Relaxed structures: P42/mnm RuO2(100) on Pmmn Cu3Al(100)

5 cells of RuO2(100) on 3 of Cu3Al(100), with [010] along [001]; the film is strained by +0.7% and −1.7% in the plane and +0.3% along its normal. The learned potential PET-MAD placed the film on the substrate, for up to three pairs of terminations. DFT then relaxed up to 6 Å on each side of the interface, with the rest of the substrate held and the rest of the film rigid, and the same atoms of each slab alone.

The interface (18 Al, 54 Cu, 60 O and 30 Ru atoms), relaxed in r2SCAN+rVV10:
162
Lattice="4.4982 0 0 0 15.2882 0 0 0 38.4" pbc="T T F"
Al 3.758 2.546 6.686
Al 3.758 7.642 6.686
Al 3.758 12.738 6.686
Cu 1.508 1.272 6.779
Cu 1.505 3.82 6.779
Cu 3.753 5.094 6.779
Cu 1.508 6.368 6.779
Cu 1.505 8.916 6.779
Cu 3.753 10.19 6.779
Cu 1.508 11.464 6.779
Cu 1.505 14.012 6.779
Cu 3.753 15.286 6.779
Al 0.734 -0.001 8.843
Al 0.734 5.096 8.843
Al 0.734 10.192 8.843
Cu 2.978 1.283 8.853
Cu 0.72 2.546 8.856
Cu 2.976 3.812 8.851
Cu 2.978 6.379 8.853
Cu 0.72 7.642 8.856
Cu 2.976 8.908 8.851
Cu 2.978 11.475 8.853
Cu 0.72 12.738 8.856
Cu 2.976 14.004 8.851
Cu 3.748 -0.001 10.919
Cu 1.504 1.27 10.922
Al 3.743 2.549 10.924
Cu 1.504 3.824 10.922
Cu 3.748 5.095 10.919
Cu 1.504 6.366 10.922
Al 3.743 7.645 10.924
Cu 1.504 8.92 10.922
Cu 3.748 10.191 10.919
Cu 1.504 11.462 10.922
Al 3.743 12.741 10.924
Cu 1.504 14.016 10.922
Al 0.742 -0.001 13.023
Cu 2.999 1.269 12.996
Cu 0.76 2.55 13.013
Cu 2.977 3.801 13.01
Al 0.745 5.104 13.025
Cu 2.981 6.37 12.997
Cu 0.776 7.644 13.012
Cu 2.981 8.917 12.997
Al 0.746 10.183 13.025
Cu 2.978 11.487 13.01
Cu 0.76 12.737 13.013
Cu 2.999 14.019 12.996
Al 3.776 7.644 15.025
Cu 1.547 1.249 15.087
Al 3.748 2.53 15.09
Cu 1.494 3.831 15.12
Cu 3.731 5.078 15.056
Cu 1.51 6.341 15.144
Cu 1.51 8.947 15.143
Cu 3.731 10.21 15.056
Cu 1.494 11.457 15.12
Al 3.749 12.758 15.09
Cu 1.547 14.039 15.087
Cu 3.797 0 15.155
Cu 0.643 2.457 17.083
Cu 2.999 3.786 17.122
Cu 3.077 6.372 17.061
Cu 3.078 8.917 17.06
Cu 3 11.502 17.122
Cu 0.644 12.831 17.083
Cu 3.018 1.245 17.16
Cu 0.698 7.644 17.174
Cu 3.02 14.043 17.16
Al 0.632 5.034 17.309
Al 0.633 10.253 17.309
O 1.551 1.462 18.561
O 1.706 4.56 18.634
O 2.01 7.642 18.597
O 1.707 10.725 18.634
O 1.552 13.824 18.562
Al 0.573 15.287 18.896
Ru 2.894 -0.001 19.497
Ru 2.721 2.999 19.604
Ru 2.797 6.088 19.597
Ru 2.797 9.197 19.597
Ru 2.721 12.286 19.604
O 3.657 1.551 20.435
O 3.656 4.533 20.384
O 3.709 7.642 20.371
O 3.656 10.752 20.384
O 3.657 13.735 20.435
O 1.221 -0.001 20.731
O 1.367 3.057 20.938
O 1.392 6.107 20.896
O 1.392 9.178 20.895
O 1.366 12.229 20.937
Ru 0.499 1.533 21.826
Ru 0.511 4.587 21.782
Ru 0.533 7.643 21.777
Ru 0.511 10.698 21.782
Ru 0.499 13.753 21.826
O 4.132 -0.001 22.711
O 4.14 3.07 22.705
O 4.131 6.117 22.669
O 4.13 9.169 22.668
O 4.14 12.215 22.705
O 1.895 1.518 23.131
O 1.894 4.59 23.14
O 1.891 7.643 23.144
O 1.894 10.696 23.139
O 1.894 13.768 23.131
Ru 2.747 -0.001 24.048
Ru 2.752 3.058 24.037
Ru 2.755 6.116 24.038
Ru 2.755 9.17 24.037
Ru 2.751 12.227 24.037
O 3.608 1.527 24.943
O 3.608 4.585 24.943
O 3.608 7.642 24.943
O 3.608 10.7 24.943
O 3.608 13.758 24.943
O 1.356 0.002 25.365
O 1.356 3.059 25.365
O 1.356 6.117 25.365
O 1.356 9.175 25.365
O 1.356 12.232 25.365
Ru 0.513 1.521 26.277
Ru 0.513 4.578 26.277
Ru 0.513 7.636 26.277
Ru 0.513 10.693 26.277
Ru 0.513 13.751 26.277
O 4.152 3.049 27.167
O 4.152 6.107 27.167
O 4.152 9.165 27.167
O 4.152 12.222 27.167
O 4.152 15.28 27.167
O 1.903 1.524 27.633
O 1.903 4.581 27.633
O 1.903 7.639 27.633
O 1.903 10.697 27.633
O 1.903 13.754 27.633
Ru 2.772 3.052 28.527
Ru 2.772 6.11 28.527
Ru 2.772 9.168 28.527
Ru 2.772 12.225 28.527
Ru 2.772 15.283 28.527
O 3.639 1.523 29.423
O 3.639 4.581 29.423
O 3.639 7.639 29.423
O 3.639 10.696 29.423
O 3.639 13.754 29.423
O 1.422 3.05 29.919
O 1.422 6.108 29.919
O 1.422 9.166 29.919
O 1.422 12.223 29.919
O 1.422 15.281 29.919
Ru 0.443 1.519 30.777
Ru 0.443 4.577 30.777
Ru 0.443 7.634 30.777
Ru 0.443 10.692 30.777
Ru 0.443 13.749 30.777
O 4.385 3.047 31.736
O 4.385 6.105 31.736
O 4.385 9.163 31.736
O 4.385 12.22 31.736
O 4.385 15.278 31.736

The strained slab of P42/mnm RuO2(100) alone (60 O and 30 Ru atoms), relaxed in r2SCAN+rVV10:
90
Lattice="4.4982 0 0 0 15.2882 0 0 0 26.88" pbc="T T F"
O 2.17 1.528 6.851
O 2.17 4.585 6.851
O 2.17 7.643 6.851
O 2.17 10.701 6.851
O 2.17 13.758 6.851
Ru 2.705 -0.001 7.827
Ru 2.705 3.057 7.827
Ru 2.705 6.114 7.827
Ru 2.705 9.172 7.827
Ru 2.705 12.23 7.827
O 3.69 1.528 8.675
O 3.69 4.585 8.675
O 3.69 7.643 8.675
O 3.69 10.701 8.675
O 3.69 13.758 8.675
O 1.406 -0.001 9.186
O 1.406 3.057 9.186
O 1.406 6.114 9.186
O 1.406 9.172 9.186
O 1.406 12.23 9.186
Ru 0.532 1.528 10.075
Ru 0.532 4.586 10.075
Ru 0.532 7.643 10.075
Ru 0.532 10.701 10.075
Ru 0.532 13.759 10.075
O 4.146 -0.001 10.959
O 4.146 3.057 10.959
O 4.146 6.114 10.959
O 4.146 9.172 10.959
O 4.146 12.23 10.959
O 1.895 1.528 11.435
O 1.895 4.586 11.435
O 1.895 7.643 11.435
O 1.895 10.701 11.435
O 1.895 13.759 11.435
Ru 2.76 0 12.326
Ru 2.76 3.057 12.326
Ru 2.76 6.115 12.326
Ru 2.76 9.172 12.326
Ru 2.76 12.23 12.326
O 3.62 1.528 13.226
O 3.62 4.585 13.226
O 3.62 7.643 13.226
O 3.62 10.701 13.226
O 3.62 13.758 13.226
O 1.369 0.002 13.648
O 1.369 3.06 13.648
O 1.369 6.118 13.648
O 1.369 9.175 13.648
O 1.369 12.233 13.648
Ru 0.525 1.521 14.56
Ru 0.525 4.579 14.56
Ru 0.525 7.637 14.56
Ru 0.525 10.694 14.56
Ru 0.525 13.752 14.56
O 4.164 3.05 15.45
O 4.164 6.108 15.45
O 4.164 9.165 15.45
O 4.164 12.223 15.45
O 4.164 15.281 15.45
O 1.915 1.524 15.916
O 1.915 4.582 15.916
O 1.915 7.64 15.916
O 1.915 10.697 15.916
O 1.915 13.755 15.916
Ru 2.785 3.053 16.81
Ru 2.785 6.111 16.81
Ru 2.785 9.168 16.81
Ru 2.785 12.226 16.81
Ru 2.785 15.284 16.81
O 3.651 1.524 17.706
O 3.651 4.582 17.706
O 3.651 7.639 17.706
O 3.651 10.697 17.706
O 3.651 13.755 17.706
O 1.434 3.051 18.201
O 1.434 6.109 18.201
O 1.434 9.166 18.201
O 1.434 12.224 18.201
O 1.434 15.282 18.201
Ru 0.456 1.52 19.06
Ru 0.456 4.577 19.06
Ru 0.456 7.635 19.06
Ru 0.456 10.693 19.06
Ru 0.456 13.75 19.06
O 4.397 3.048 20.019
O 4.397 6.106 20.019
O 4.397 9.163 20.019
O 4.397 12.221 20.019
O 4.397 15.278 20.019
